Relaxed structures from a DFT study of Ca on Si's site paired with one Si vacancy in CaSi2 (R-3m)

They can include metastable forms and reference structures, such as a clean host or a free molecule. Learned potentials proposed many of the starting structures, and made any amorphous part.

A periodic cell (Ca51Si98), relaxed in r2SCAN:
149
Lattice="9.6727 5.5846 -10.1064 -9.6727 5.5846 -10.1064 0 11.1691 10.1064" pbc="T T T"
Ca -0.002 11.154 -17.772
Si -1.946 12.309 -15.655
Si -3.985 8.966 -15.554
Si -0.066 8.955 -15.6
Si 3.986 9.003 -15.619
Si 1.934 12.284 -15.628
Si -0.017 15.635 -15.633
Si -0.033 11.18 -14.708
Ca -0.066 8.974 -12.584
Ca 3.933 8.973 -12.599
Ca 1.942 12.286 -12.554
Ca -3.896 8.937 -12.517
Ca -1.925 12.313 -12.541
Ca 0.01 15.626 -12.54
Si -2.235 16.581 -11.014
Si 0.007 6.706 -10.576
Si 3.843 6.716 -10.572
Si 1.933 10.024 -10.571
Si -7.717 6.695 -10.493
Si -3.873 6.696 -10.524
Si 7.713 6.774 -10.544
Si -5.811 10.052 -10.502
Si -1.946 10.054 -10.519
Si 5.815 10.06 -10.549
Si 3.919 13.345 -10.544
Si -3.827 13.399 -10.46
Si 0.031 13.399 -10.501
Si 1.907 16.727 -10.345
Si -0.037 20.094 -10.344
Si -5.799 7.823 -9.694
Si -1.929 7.808 -9.727
Si 1.919 7.81 -9.714
Si 5.776 7.847 -9.746
Si 3.879 11.131 -9.746
Si -3.882 11.156 -9.688
Si 0.007 11.155 -9.725
Si 2.018 14.457 -9.734
Si -1.876 14.614 -9.739
Ca -0.542 17.558 -9.175
Ca -5.787 5.592 -7.664
Ca -1.948 5.577 -7.682
Ca 1.917 5.572 -7.691
Ca 5.76 5.661 -7.697
Ca -7.739 8.935 -7.664
Ca -3.87 8.934 -7.669
Ca -0.02 8.927 -7.691
Ca 3.841 8.92 -7.713
Ca 7.731 8.933 -7.694
Ca 1.979 12.211 -7.697
Ca -5.804 12.291 -7.665
Ca -1.946 12.271 -7.692
Ca 5.797 12.281 -7.694
Ca 3.854 15.643 -7.666
Ca -3.834 15.657 -7.703
Ca 0.229 15.215 -7.499
Ca -2.186 19.398 -7.499
Ca 2.04 19.049 -7.366
Si 5.773 10.035 -5.573
Si -1.832 16.813 -5.612
Si -1.897 3.337 -5.526
Si 1.917 3.339 -5.527
Si -3.862 6.741 -5.526
Si -0.004 6.699 -5.535
Si 3.839 6.673 -5.543
Si -1.953 10.044 -5.527
Si 1.895 10.041 -5.543
Si -5.807 10.063 -5.512
Si -7.742 13.401 -5.518
Si -3.867 13.407 -5.536
Si 3.883 13.382 -5.549
Si 7.728 13.39 -5.526
Si 1.919 16.687 -5.493
Si -5.799 16.754 -5.536
Si 5.802 16.755 -5.522
Si -0.032 13.288 -5.447
Si -5.77 5.609 -4.591
Si -1.934 5.585 -4.593
Si 1.918 5.569 -4.576
Si 5.791 5.624 -4.563
Si -7.743 8.938 -4.575
Si -0.022 8.93 -4.576
Si 3.803 8.898 -4.646
Si 7.702 8.937 -4.603
Si -3.871 8.955 -4.565
Si -1.978 12.241 -4.552
Si -5.812 12.298 -4.561
Si 1.962 12.257 -4.563
Si 5.787 12.254 -4.603
Si 0.014 15.58 -4.575
Si 3.862 15.604 -4.601
Si -3.809 15.672 -4.647
Si -1.978 19.029 -4.575
Ca 5.568 9.916 -2.576
Ca -1.913 3.369 -2.456
Ca -3.843 6.711 -2.456
Ca 1.935 16.678 -2.478
Ca -1.931 16.756 -2.467
Ca 1.923 3.335 -2.415
Ca 0.007 6.706 -2.43
Ca 3.859 6.68 -2.415
Ca -5.826 10.064 -2.367
Ca -1.954 10.051 -2.416
Ca 1.91 10.055 -2.415
Ca -7.779 13.38 -2.351
Ca -3.883 13.415 -2.432
Ca -0.012 13.379 -2.411
Ca 3.897 13.399 -2.435
Ca 7.733 13.418 -2.434
Ca -5.8 16.736 -2.432
Ca 5.807 16.761 -2.447
Si 0.008 4.478 -0.408
Si -1.922 7.821 -0.408
Si 1.952 7.829 -0.4
Si -3.865 11.191 -0.386
Si -0.004 11.163 -0.395
Si 3.886 11.209 -0.354
Si -5.82 14.511 -0.385
Si -1.942 14.52 -0.417
Si 1.93 14.51 -0.412
Si 5.815 14.55 -0.395
Si 0.007 2.241 0.401
Si -1.933 5.586 0.4
Si 1.936 5.594 0.418
Si -3.86 8.938 0.401
Si 0.009 8.932 0.418
Si 3.891 8.948 0.415
Si -1.929 12.289 0.412
Si 1.916 12.282 0.418
Si 5.914 12.29 0.367
Si -3.877 15.633 0.399
Si -0.007 15.647 0.38
Si 3.86 15.651 0.381
Si 7.725 15.742 0.373
Si -5.81 12.279 0.456
Si -7.748 15.635 0.456
Ca -0.003 6.7 2.443
Ca -1.936 10.052 2.442
Ca 1.939 10.05 2.441
Ca -3.854 13.414 2.442
Ca -0.002 13.404 2.437
Ca 3.85 13.401 2.414
Si 0.007 11.162 4.595
Si -0.001 6.701 5.533
Si -1.935 10.047 5.532
Si 1.94 10.039 5.545
Si -3.832 13.421 5.516
Si 0.015 13.392 5.542
Si 3.808 13.389 5.554
Ca -0.001 11.144 7.74

A periodic cell (Ca51Si98), relaxed in r2SCAN:
149
Lattice="9.6727 5.5846 -10.1064 -9.6727 5.5846 -10.1064 0 11.1691 10.1064" pbc="T T T"
Ca -0.031 11.123 -17.746
Si 3.845 8.882 -15.684
Si -3.868 8.936 -15.634
Si -0.037 8.912 -15.595
Si -1.897 12.259 -15.607
Si 0.043 15.619 -15.607
Ca 3.103 11.612 -14.793
Si 0.056 11.139 -14.703
Ca 3.866 8.635 -12.609
Ca -3.875 8.929 -12.548
Ca 0.039 8.973 -12.512
Ca -2.007 12.27 -12.531
Ca -0.022 15.708 -12.531
Ca 1.471 12.554 -12.365
Si 3.768 11.228 -11.568
Si -0.008 6.703 -10.564
Si -7.738 6.702 -10.53
Si -3.867 6.702 -10.507
Si 3.87 6.661 -10.483
Si 7.754 6.715 -10.536
Si -5.808 10.04 -10.504
Si -1.96 10.053 -10.548
Si -3.904 13.408 -10.502
Si -1.956 16.783 -10.502
Si 1.923 16.776 -10.548
Si 0.009 20.116 -10.504
Si -0.151 13.491 -10.353
Si 5.475 10.243 -10.116
Si 2.195 10.248 -10.038
Si 3.831 13.081 -10.039
Si 1.931 7.873 -9.84
Si 5.799 7.884 -9.832
Si -0.004 11.177 -9.808
Si 1.926 14.52 -9.807
Si -5.814 7.804 -9.679
Si -1.927 7.828 -9.724
Si -3.877 11.166 -9.701
Si -0.001 17.88 -9.701
Si -2.054 14.59 -9.609
Ca -5.601 5.468 -7.808
Ca -1.899 5.61 -7.697
Ca 1.94 5.63 -7.718
Ca 5.817 5.628 -7.702
Ca -3.854 8.941 -7.666
Ca 3.869 8.949 -7.726
Ca 7.746 8.931 -7.664
Ca 0.015 8.957 -7.689
Ca -5.807 12.287 -7.662
Ca -1.931 12.291 -7.692
Ca 1.915 12.298 -7.7
Ca 5.792 12.28 -7.726
Ca -0.002 15.633 -7.692
Ca 3.858 15.614 -7.689
Ca -1.936 18.991 -7.662
Ca 1.938 18.973 -7.666
Ca -7.713 8.987 -7.639
Ca -3.924 15.669 -7.633
Si 3.879 6.712 -5.558
Si -3.834 6.75 -5.578
Si 7.735 13.391 -5.559
Si -1.944 3.357 -5.545
Si 1.92 3.36 -5.54
Si 0.026 6.703 -5.546
Si 5.818 10.045 -5.539
Si -5.801 10.097 -5.488
Si -1.914 10.1 -5.541
Si 1.946 10.052 -5.54
Si -7.737 13.402 -5.527
Si -3.868 13.422 -5.527
Si 0.006 13.4 -5.548
Si 3.876 13.394 -5.54
Si -1.95 16.744 -5.527
Si 1.904 16.713 -5.541
Si 5.816 16.732 -5.546
Si -5.82 16.764 -5.513
Si -1.93 5.601 -4.632
Si 1.954 5.595 -4.603
Si 5.799 5.593 -4.595
Si -7.683 8.903 -4.596
Si 0.003 8.94 -4.591
Si 3.879 8.934 -4.591
Si 7.761 8.923 -4.574
Si -3.836 8.969 -4.628
Si -5.782 12.313 -4.562
Si -1.919 12.313 -4.593
Si 1.941 12.283 -4.589
Si 5.811 12.279 -4.591
Si -3.876 15.642 -4.577
Si -0.016 15.611 -4.593
Si 3.867 15.633 -4.591
Si 1.922 18.943 -4.628
Si -1.946 18.956 -4.562
Ca -3.61 6.855 -2.503
Ca -1.924 10.085 -2.45
Ca 0.021 13.392 -2.458
Ca 1.913 16.729 -2.45
Ca -1.994 3.386 -2.408
Ca 1.928 3.351 -2.44
Ca 0.026 6.688 -2.445
Ca 3.862 6.692 -2.447
Ca -5.817 10 -2.405
Ca 1.942 10.045 -2.445
Ca 5.804 10.053 -2.441
Ca -7.735 13.412 -2.442
Ca -3.866 13.412 -2.443
Ca 3.88 13.401 -2.445
Ca 7.743 13.415 -2.447
Ca -1.941 16.747 -2.443
Ca 5.829 16.739 -2.445
Ca -5.807 16.756 -2.424
Si -3.874 11.176 -0.458
Si -0.003 4.449 -0.429
Si -1.899 7.839 -0.377
Si 1.93 7.811 -0.405
Si 0.009 11.162 -0.411
Si 3.865 11.172 -0.413
Si -5.802 14.519 -0.401
Si -1.885 14.492 -0.446
Si 1.946 14.517 -0.411
Si 5.808 14.528 -0.405
Si -1.993 5.557 0.275
Si -3.917 8.912 0.268
Si -3.807 15.602 0.331
Si 0.019 2.224 0.439
Si 1.922 5.573 0.398
Si 0.019 8.941 0.431
Si 3.845 8.941 0.419
Si -5.808 12.276 0.383
Si -1.937 12.268 0.384
Si 1.935 12.287 0.41
Si 5.788 12.305 0.419
Si 0.015 15.649 0.384
Si 3.874 15.618 0.431
Si -7.731 15.654 0.427
Si 7.742 15.654 0.398
Ca -0.03 6.67 2.404
Ca -1.971 10.025 2.389
Ca 1.921 10.058 2.445
Ca -3.873 13.361 2.409
Ca -0.01 13.409 2.417
Ca 3.858 13.413 2.445
Si -0.015 11.178 4.566
Si -0.009 6.703 5.511
Si -1.933 10.032 5.504
Si 1.917 10.057 5.524
Si -3.881 13.392 5.475
Si -0.02 13.415 5.525
Si 3.857 13.417 5.524
Ca -0.003 11.176 7.666

A periodic cell (Ca51Si98), relaxed in r2SCAN:
149
Lattice="9.6727 5.5846 -10.1064 -9.6727 5.5846 -10.1064 0 11.1691 10.1064" pbc="T T T"
Ca -0.058 11.168 -17.908
Si -3.898 8.918 -15.658
Si -0.007 8.931 -15.695
Si 3.836 8.86 -15.7
Si -1.971 12.26 -15.699
Si 1.853 12.294 -15.701
Si -0.043 15.669 -15.663
Si -0.037 11.167 -14.763
Ca 3.831 8.815 -12.591
Ca -3.893 8.912 -12.569
Ca -0.027 8.919 -12.609
Ca -1.967 12.273 -12.601
Ca 1.812 12.313 -12.591
Ca -0.034 15.622 -12.568
Si -3.926 6.668 -10.559
Si -0.019 6.681 -10.577
Si -1.961 10.046 -10.577
Si 1.92 10.043 -10.579
Si 5.75 10.061 -10.557
Si -3.886 13.408 -10.556
Si 3.85 13.351 -10.557
Si 3.818 6.685 -10.522
Si 7.698 6.683 -10.519
Si -5.804 10.074 -10.54
Si -0.04 13.366 -10.522
Si -1.969 16.706 -10.533
Si 1.899 16.727 -10.519
Si -7.796 6.527 -10.344
Si 0.155 20.193 -10.275
Si -5.882 7.83 -9.817
Si -1.979 7.792 -9.828
Si -0.061 17.873 -9.777
Si 1.878 7.821 -9.712
Si 5.762 7.822 -9.744
Si -0.026 11.119 -9.712
Si 3.83 11.146 -9.692
Si -3.877 11.192 -9.744
Si -1.965 14.488 -9.711
Si 1.917 14.481 -9.744
Ca -6.026 5.456 -8.063
Ca -1.959 5.505 -7.808
Ca -3.95 8.953 -7.808
Ca 1.905 18.937 -7.802
Ca 1.899 5.576 -7.658
Ca 5.788 5.561 -7.729
Ca -7.786 8.875 -7.721
Ca 3.82 8.914 -7.687
Ca 7.725 8.922 -7.723
Ca -5.829 12.277 -7.677
Ca -1.959 12.258 -7.658
Ca 1.891 12.253 -7.687
Ca 5.778 12.271 -7.682
Ca -3.885 15.626 -7.672
Ca -0.028 15.634 -7.729
Ca 3.851 15.632 -7.723
Ca -1.922 18.994 -7.726
Ca -0.188 8.826 -7.631
Si -2.82 7.307 -5.849
Si 5.774 10.04 -5.551
Si 3.844 13.382 -5.551
Si -1.964 16.736 -5.552
Si 1.895 16.734 -5.592
Si 5.811 16.699 -5.557
Si -1.972 3.312 -5.55
Si 1.911 3.331 -5.512
Si -0.019 6.654 -5.498
Si 3.853 6.68 -5.546
Si -5.856 10.039 -5.55
Si 1.888 10.025 -5.546
Si -1.984 10.059 -5.498
Si -7.764 13.393 -5.517
Si -3.898 13.392 -5.512
Si -0.027 13.399 -5.546
Si 7.722 13.393 -5.52
Si -5.826 16.74 -5.517
Ca -5.122 5.978 -4.91
Si 1.915 18.956 -4.657
Si 1.964 5.548 -4.558
Si 5.782 5.574 -4.62
Si -7.816 8.923 -4.646
Si -0.035 8.915 -4.568
Si 3.84 8.919 -4.602
Si 7.712 8.917 -4.629
Si -5.835 12.271 -4.571
Si -1.951 12.329 -4.558
Si 1.906 12.268 -4.602
Si 5.789 12.277 -4.586
Si -3.901 15.624 -4.575
Si -0.02 15.623 -4.62
Si 3.841 15.623 -4.629
Si -1.949 18.979 -4.627
Si -1.914 5.528 -4.528
Si -3.907 8.981 -4.528
Ca -1.992 3.314 -2.452
Ca 3.866 6.69 -2.46
Ca -5.863 10.021 -2.452
Ca 5.78 10.046 -2.467
Ca -0.011 13.405 -2.46
Ca 3.852 13.385 -2.467
Ca -1.966 16.744 -2.463
Ca 1.907 16.732 -2.495
Ca 5.775 16.731 -2.462
Ca 1.91 3.265 -2.358
Ca 0.052 6.691 -2.424
Ca 1.92 10.044 -2.449
Ca -1.917 10.102 -2.424
Ca -7.776 13.397 -2.379
Ca -3.955 13.424 -2.358
Ca -5.867 16.717 -2.383
Ca 7.782 13.428 -2.343
Ca -3.62 6.845 -2.225
Si -0.052 4.479 -0.436
Si 1.942 7.814 -0.41
Si -3.884 11.118 -0.436
Si 0 11.178 -0.41
Si 3.849 11.157 -0.428
Si -1.915 14.508 -0.433
Si 1.931 14.502 -0.45
Si 5.745 14.514 -0.427
Si -1.86 7.861 -0.315
Si -5.984 14.556 -0.238
Si -0.017 2.248 0.326
Si -5.8 12.263 0.326
Si -3.898 15.562 0.289
Si 7.71 15.582 0.329
Si -1.97 5.59 0.377
Si 1.908 5.57 0.386
Si -3.882 8.901 0.377
Si 3.867 8.93 0.405
Si -1.96 12.27 0.386
Si 1.929 12.287 0.405
Si 5.781 12.272 0.385
Si 0.016 15.618 0.362
Si 3.827 15.625 0.396
Si 0.055 8.967 0.452
Ca -0.019 6.7 2.432
Ca -1.945 10.036 2.432
Ca -3.944 13.391 2.385
Ca -0.02 13.385 2.429
Ca 3.852 13.394 2.434
Ca 1.945 10.058 2.46
Si -0.021 11.151 4.589
Si -0.035 6.706 5.533
Si -1.948 10.019 5.532
Si 1.911 10.038 5.539
Si -3.918 13.341 5.46
Si -0.029 13.383 5.536
Si 3.843 13.381 5.531
Ca -0.024 11.139 7.727

A periodic cell (Ca51Si98), relaxed in r2SCAN:
149
Lattice="9.6727 5.5846 -10.1064 -9.6727 5.5846 -10.1064 0 11.1691 10.1064" pbc="T T T"
Ca -0.05 11.111 -17.828
Si -3.908 8.91 -15.699
Si -0.084 8.945 -15.701
Si -1.98 12.319 -15.663
Si 1.88 12.274 -15.657
Si -0.028 15.627 -15.624
Si -0.08 11.158 -14.753
Ca -3.903 8.923 -12.601
Ca -0.125 8.963 -12.591
Ca -1.97 12.272 -12.568
Ca 1.872 12.255 -12.559
Ca -0.04 15.632 -12.485
Ca 4.118 9.08 -12.33
Si -3.898 6.695 -10.577
Si -0.017 6.693 -10.579
Si 3.813 6.71 -10.557
Si 1.913 10.001 -10.557
Si -5.822 10.057 -10.556
Si -7.741 6.725 -10.54
Si 7.684 6.714 -10.543
Si -1.976 10.016 -10.523
Si -3.905 13.356 -10.533
Si -0.038 13.377 -10.519
Si 3.852 13.352 -10.543
Si 5.877 10.096 -10.421
Si -1.782 16.843 -10.274
Si 1.753 16.791 -10.344
Si -0.06 19.931 -10.344
Si -1.997 14.523 -9.777
Si 1.937 14.498 -9.781
Si -5.814 7.842 -9.745
Si -1.963 7.769 -9.712
Si 1.893 7.796 -9.693
Si 5.766 7.824 -9.729
Si -3.902 11.138 -9.711
Si -0.019 11.131 -9.744
Si 3.854 11.135 -9.729
Ca 1.712 18.86 -8.063
Ca -5.887 5.603 -7.808
Ca -0.031 15.588 -7.802
Ca -1.994 18.988 -7.802
Ca 1.883 5.563 -7.688
Ca 5.788 5.571 -7.724
Ca -7.765 8.927 -7.677
Ca -3.896 8.908 -7.658
Ca -0.045 8.903 -7.688
Ca 3.841 8.92 -7.682
Ca 7.717 8.935 -7.674
Ca -5.821 12.276 -7.672
Ca -1.964 12.284 -7.729
Ca 1.914 12.282 -7.724
Ca 5.791 12.27 -7.675
Ca -3.859 15.644 -7.726
Ca 3.792 15.626 -7.721
Ca -2.125 5.476 -7.631
Si -4.756 3.957 -5.847
Si 3.837 6.69 -5.551
Si 1.908 10.032 -5.551
Si 3.874 13.349 -5.557
Si -3.9 13.386 -5.552
Si -0.042 13.384 -5.592
Si -5.835 16.737 -5.552
Si 1.9 16.68 -5.593
Si 5.764 16.715 -5.55
Si -1.943 16.75 -5.589
Si -1.956 3.304 -5.498
Si 1.916 3.329 -5.547
Si -3.921 6.708 -5.498
Si -0.049 6.675 -5.546
Si -5.834 10.042 -5.512
Si -1.963 10.049 -5.547
Si 5.785 10.043 -5.52
Si -7.763 13.39 -5.517
Si 7.715 13.385 -5.517
Ca 2.614 19.383 -4.909
Si -0.021 15.606 -4.657
Si -1.974 18.986 -4.657
Si -1.972 5.564 -4.569
Si 1.903 5.569 -4.602
Si 5.775 5.567 -4.629
Si -7.772 8.921 -4.571
Si -0.031 8.918 -4.602
Si 3.852 8.927 -4.586
Si 7.701 8.94 -4.574
Si -3.888 8.979 -4.558
Si -5.838 12.274 -4.575
Si -1.956 12.273 -4.62
Si 1.904 12.272 -4.629
Si 5.788 12.254 -4.574
Si -3.885 15.629 -4.627
Si 3.818 15.576 -4.647
Si -5.844 5.632 -4.528
Ca 1.929 3.34 -2.461
Ca 3.844 6.696 -2.468
Ca 1.915 10.035 -2.468
Ca -1.948 10.055 -2.461
Ca -3.903 13.393 -2.463
Ca -0.029 13.382 -2.495
Ca 3.838 13.381 -2.462
Ca 1.895 16.634 -2.485
Ca -5.83 16.731 -2.463
Ca -1.963 16.738 -2.503
Ca 5.745 16.717 -2.453
Ca -1.884 3.341 -2.424
Ca -0.016 6.694 -2.45
Ca -3.853 6.752 -2.424
Ca -5.892 10.074 -2.358
Ca -7.803 13.367 -2.383
Ca 7.712 13.373 -2.379
Ca 5.846 10.078 -2.343
Si -5.862 14.488 -0.452
Si -1.956 14.5 -0.471
Si 0.006 4.464 -0.411
Si -1.936 7.828 -0.411
Si 1.913 7.807 -0.428
Si -3.852 11.158 -0.434
Si -0.006 11.152 -0.45
Si 3.809 11.164 -0.427
Si 1.881 14.504 -0.416
Si 5.761 14.502 -0.413
Si -5.834 12.212 0.289
Si 5.773 12.232 0.329
Si -7.819 15.65 0.289
Si -3.916 15.611 0.279
Si 7.719 15.652 0.326
Si -0.028 2.221 0.386
Si 1.931 5.58 0.404
Si -3.896 8.919 0.386
Si -0.007 8.937 0.404
Si 3.844 8.922 0.385
Si -1.921 12.267 0.362
Si 1.89 12.275 0.395
Si -0.058 15.639 0.394
Si 3.825 15.641 0.363
Si -1.881 5.617 0.452
Ca -3.896 13.324 2.299
Ca -1.956 10.035 2.429
Ca 1.916 10.044 2.434
Ca -0.038 13.395 2.448
Ca 3.851 13.38 2.377
Ca 0.009 6.708 2.46
Si -0.025 11.149 4.594
Si -0.026 6.688 5.539
Si -1.965 10.033 5.536
Si 1.906 10.031 5.531
Si 0.027 13.367 5.549
Si 3.846 13.393 5.487
Si -3.85 13.346 5.578
Ca -0.026 11.084 7.748

A periodic cell (Ca51Si98), relaxed in r2SCAN:
149
Lattice="9.6727 5.5846 -10.1064 -9.6727 5.5846 -10.1064 0 11.1691 10.1064" pbc="T T T"
Ca -0.029 11.154 -17.814
Si -0.022 8.926 -15.679
Si -1.931 12.278 -15.652
Si -3.875 8.942 -15.642
Si 3.866 8.938 -15.647
Si 1.932 12.288 -15.648
Si 0.018 15.651 -15.628
Si 0.002 11.157 -14.71
Ca 0.006 8.943 -12.561
Ca 3.876 8.963 -12.555
Ca 1.959 12.284 -12.555
Ca -3.865 8.937 -12.536
Ca -1.902 12.242 -12.532
Ca -0.012 15.639 -12.474
Si -7.746 6.695 -10.518
Si -3.872 6.704 -10.515
Si -0.019 6.741 -10.508
Si 7.746 6.718 -10.519
Si 3.844 6.783 -10.529
Si -5.804 10.039 -10.504
Si -1.913 10.021 -10.509
Si 1.948 10.064 -10.529
Si 5.815 10.074 -10.513
Si -3.825 13.308 -10.471
Si 0.055 13.346 -10.529
Si 3.891 13.408 -10.513
Si 1.95 16.758 -10.519
Si -0.03 20.091 -10.512
Si -2.04 16.716 -10.318
Si -5.811 7.806 -9.696
Si -1.944 7.817 -9.68
Si 5.808 7.841 -9.705
Si 1.918 7.859 -9.701
Si -3.839 11.097 -9.68
Si 0.024 11.14 -9.701
Si 3.877 11.177 -9.695
Si -1.867 14.439 -9.738
Si 1.954 14.518 -9.705
Si -0.023 17.833 -9.739
Ca -2.009 18.949 -7.77
Ca -5.82 5.579 -7.681
Ca -1.955 5.597 -7.654
Ca 1.906 5.639 -7.677
Ca 5.796 5.59 -7.695
Ca -7.734 8.937 -7.675
Ca -3.872 8.917 -7.654
Ca 3.87 8.944 -7.673
Ca 7.75 8.943 -7.683
Ca -1.905 12.24 -7.677
Ca -5.791 12.303 -7.736
Ca 1.939 12.288 -7.673
Ca 5.807 12.292 -7.667
Ca -0.002 15.634 -7.695
Ca 3.879 15.649 -7.683
Ca 1.904 18.976 -7.708
Ca -0.002 8.938 -7.648
Ca -3.74 15.429 -7.622
Si -5.749 16.789 -5.581
Si -1.933 3.36 -5.529
Si 1.903 3.377 -5.503
Si -3.866 6.707 -5.515
Si 0.002 6.724 -5.498
Si 3.869 6.705 -5.524
Si -1.917 10.048 -5.498
Si 5.815 10.048 -5.521
Si -5.798 10.054 -5.529
Si 1.948 10.064 -5.502
Si -7.736 13.416 -5.547
Si -3.866 13.368 -5.503
Si 0 13.407 -5.524
Si 3.868 13.421 -5.521
Si 7.704 13.387 -5.471
Si -1.935 16.752 -5.536
Si 1.926 16.767 -5.546
Si 5.822 16.768 -5.521
Si -5.803 5.589 -4.587
Si -1.928 5.593 -4.562
Si 1.935 5.603 -4.557
Si 5.807 5.592 -4.578
Si -7.734 8.936 -4.573
Si -3.862 8.943 -4.562
Si 3.879 8.939 -4.567
Si 7.775 8.919 -4.599
Si -5.817 12.282 -4.581
Si -1.922 12.283 -4.557
Si 1.94 12.299 -4.567
Si -3.864 15.63 -4.582
Si 0.005 15.642 -4.578
Si 3.87 15.682 -4.599
Si -1.943 18.986 -4.6
Si 1.922 19.002 -4.604
Si 0.027 8.955 -4.529
Si 5.752 12.26 -4.52
Ca 5.926 9.839 -2.48
Ca 3.743 13.621 -2.48
Ca -1.934 3.36 -2.428
Ca 1.928 3.353 -2.419
Ca -3.849 6.717 -2.421
Ca 0.033 6.727 -2.395
Ca 3.88 6.707 -2.408
Ca -5.799 10.054 -2.428
Ca -1.899 10.074 -2.395
Ca -7.748 13.413 -2.438
Ca -3.874 13.402 -2.419
Ca 0.007 13.415 -2.408
Ca 5.796 16.748 -2.367
Ca -5.802 16.759 -2.437
Ca -1.934 16.762 -2.43
Ca 1.91 16.81 -2.425
Ca 2.015 10.103 -2.332
Ca 7.681 13.374 -2.341
Si 0 4.473 -0.402
Si -1.909 7.837 -0.393
Si 1.986 7.825 -0.365
Si -3.868 11.172 -0.403
Si 0.028 11.217 -0.365
Si -5.816 14.522 -0.412
Si -1.949 14.532 -0.397
Si 1.871 14.611 -0.364
Si 5.715 14.454 -0.212
Ca 4.839 11.734 0
Si 3.962 9.013 0.214
Si 2.045 12.334 0.214
Si 0.005 2.239 0.407
Si -1.922 5.601 0.416
Si 1.932 5.578 0.417
Si -3.852 8.944 0.416
Si 0.034 8.959 0.41
Si -5.8 12.294 0.406
Si -1.945 12.292 0.416
Si -7.76 15.628 0.397
Si -3.886 15.642 0.41
Si 7.69 15.641 0.368
Si -0.051 15.704 0.427
Si 3.83 15.741 0.368
Ca 1.997 10.093 2.344
Ca 0.004 6.72 2.442
Ca -1.92 10.052 2.442
Ca -3.869 13.412 2.432
Ca 0.017 13.411 2.371
Ca 3.751 13.624 2.484
Si 0.009 11.171 4.559
Si 1.972 10.078 5.475
Si -3.87 13.412 5.533
Si -0.014 13.399 5.526
Si 3.863 13.417 5.525
Si -0.005 6.711 5.551
Si -1.932 10.05 5.551
Ca 0 11.161 7.668
